Relaxed crystal structures

KHf3TiN5 (R3m), relaxed in r2SCAN:
{"group": "R3m", "cell": {"a": 3.201, "c": 42.191}, "sites": [["K", "3a", 0, 0, 0], ["Hf", "3a", 0, 0, 0.408], ["Hf", "3a", 0, 0, 0.8075], ["Hf", "3a", 0, 0, 0.5932], ["Ti", "3a", 0, 0, 0.1974], ["N", "3a", 0, 0, 0.7182], ["N", "3a", 0, 0, 0.1088], ["N", "3a", 0, 0, 0.5033], ["N", "3a", 0, 0, 0.8933], ["N", "3a", 0, 0, 0.2837]]}

RbHf3TiN5 (R3m), relaxed in r2SCAN:
{"group": "R3m", "cell": {"a": 3.21, "c": 43.097}, "sites": [["Rb", "3a", 0, 0, 0], ["Hf", "3a", 0, 0, 0.4102], ["Hf", "3a", 0, 0, 0.8082], ["Hf", "3a", 0, 0, 0.5912], ["Ti", "3a", 0, 0, 0.1968], ["N", "3a", 0, 0, 0.721], ["N", "3a", 0, 0, 0.1103], ["N", "3a", 0, 0, 0.5033], ["N", "3a", 0, 0, 0.8921], ["N", "3a", 0, 0, 0.2812]]}

RbHf3TiN5 (R3m), relaxed in PBEsol:
{"group": "R3m", "cell": {"a": 3.191, "c": 42.733}, "sites": [["Rb", "3a", 0, 0, 0], ["Hf", "3a", 0, 0, 0.41], ["Hf", "3a", 0, 0, 0.808], ["Hf", "3a", 0, 0, 0.5912], ["Ti", "3a", 0, 0, 0.1968], ["N", "3a", 0, 0, 0.7204], ["N", "3a", 0, 0, 0.1101], ["N", "3a", 0, 0, 0.5035], ["N", "3a", 0, 0, 0.892], ["N", "3a", 0, 0, 0.2815]]}

RbHf3TiN5 (P3m1), relaxed in r2SCAN:
{"group": "P3m1", "cell": {"a": 3.209, "c": 14.513}, "sites": [["Rb", "1c", "2/3", "1/3", 0], ["N", "1b", "1/3", "2/3", 0.1597], ["Hf", "1a", 0, 0, 0.2271], ["N", "1c", "2/3", "1/3", 0.3272], ["Hf", "1b", "1/3", "2/3", 0.4165], ["N", "1a", 0, 0, 0.5065], ["Ti", "1b", "1/3", "2/3", 0.5972], ["N", "1c", "2/3", "1/3", 0.6765], ["Hf", "1a", 0, 0, 0.7754], ["N", "1b", "1/3", "2/3", 0.8441]]}

RbHf3TiN5 (P21/m), relaxed in r2SCAN:
{"group": "P2_1/m", "cell": {"a": 5.564, "b": 3.208, "c": 14.527, "beta": 97.41}, "sites": [["Rb", "2e", 0.2506, 0.25, -0.0012], ["Hf", "2e", 0.659, 0.25, 0.2297], ["Hf", "2e", 0.8386, 0.25, 0.7741], ["Hf", "2e", 0.0607, 0.25, 0.4135], ["Ti", "2e", 0.4488, 0.25, 0.5791], ["N", "2e", 0.9698, 0.25, 0.159], ["N", "2e", 0.5287, 0.25, 0.8405], ["N", "2e", 0.36, 0.25, 0.3269], ["N", "2e", 0.1389, 0.25, 0.674], ["N", "2e", 0.7474, 0.25, 0.499]]}

CsHf3TiN5 (P21/m), relaxed in r2SCAN:
{"group": "P2_1/m", "cell": {"a": 5.607, "b": 3.233, "c": 14.842, "beta": 97.26}, "sites": [["Cs", "2e", 0.249, 0.25, -0.0045], ["Hf", "2e", 0.661, 0.25, 0.2366], ["Hf", "2e", 0.8359, 0.25, 0.7678], ["Hf", "2e", 0.0619, 0.25, 0.4154], ["Ti", "2e", 0.4484, 0.25, 0.5769], ["N", "2e", 0.9731, 0.25, 0.1682], ["N", "2e", 0.5246, 0.25, 0.8312], ["N", "2e", 0.3613, 0.25, 0.3312], ["N", "2e", 0.1363, 0.25, 0.6695], ["N", "2e", 0.748, 0.25, 0.4992]]}

BaHf2TiN4 (R-3m), relaxed in r2SCAN:
{"group": "R-3m", "cell": {"a": 3.226, "c": 34.45}, "sites": [["Ba", "3a", 0, 0, 0], ["Hf", "6c", 0, 0, 0.7593], ["Ti", "3b", 0, 0, 0.5], ["N", "6c", 0, 0, 0.3945], ["N", "6c", 0, 0, 0.1317]]}

SrHf2TiN4 (R-3m), relaxed in r2SCAN:
{"group": "R-3m", "cell": {"a": 3.22, "c": 32.848}, "sites": [["Sr", "3a", 0, 0, 0], ["Hf", "6c", 0, 0, 0.7571], ["Ti", "3b", 0, 0, 0.5], ["N", "6c", 0, 0, 0.3885], ["N", "6c", 0, 0, 0.13]]}

RbHf3TiN5 (P3m1), relaxed in r2SCAN:
{"group": "P3m1", "cell": {"a": 3.246, "c": 14.637}, "sites": [["Rb", "1a", 0, 0, 0], ["N", "1b", "1/3", "2/3", 0.1524], ["Hf", "1c", "2/3", "1/3", 0.2202], ["N", "1a", 0, 0, 0.317], ["Hf", "1b", "1/3", "2/3", 0.4068], ["N", "1c", "2/3", "1/3", 0.4932], ["Hf", "1a", 0, 0, 0.5848], ["N", "1b", "1/3", "2/3", 0.6574], ["Ti", "1b", "1/3", "2/3", 0.7874], ["N", "1c", "2/3", "1/3", 0.8333]]}

RbHf3TiN5 (R-3m), relaxed in r2SCAN:
{"group": "R-3m", "cell": {"a": 3.214, "c": 86.031}, "sites": [["Rb", "6c", 0, 0, 0.4454], ["Hf", "6c", 0, 0, 0.0417], ["Hf", "6c", 0, 0, 0.7406], ["Hf", "6c", 0, 0, 0.1501], ["Ti", "6c", 0, 0, 0.3467], ["N", "3a", 0, 0, 0], ["N", "6c", 0, 0, 0.6942], ["N", "6c", 0, 0, 0.3905], ["N", "6c", 0, 0, 0.0853], ["N", "6c", 0, 0, 0.8053], ["N", "3b", 0, 0, 0.5]]}
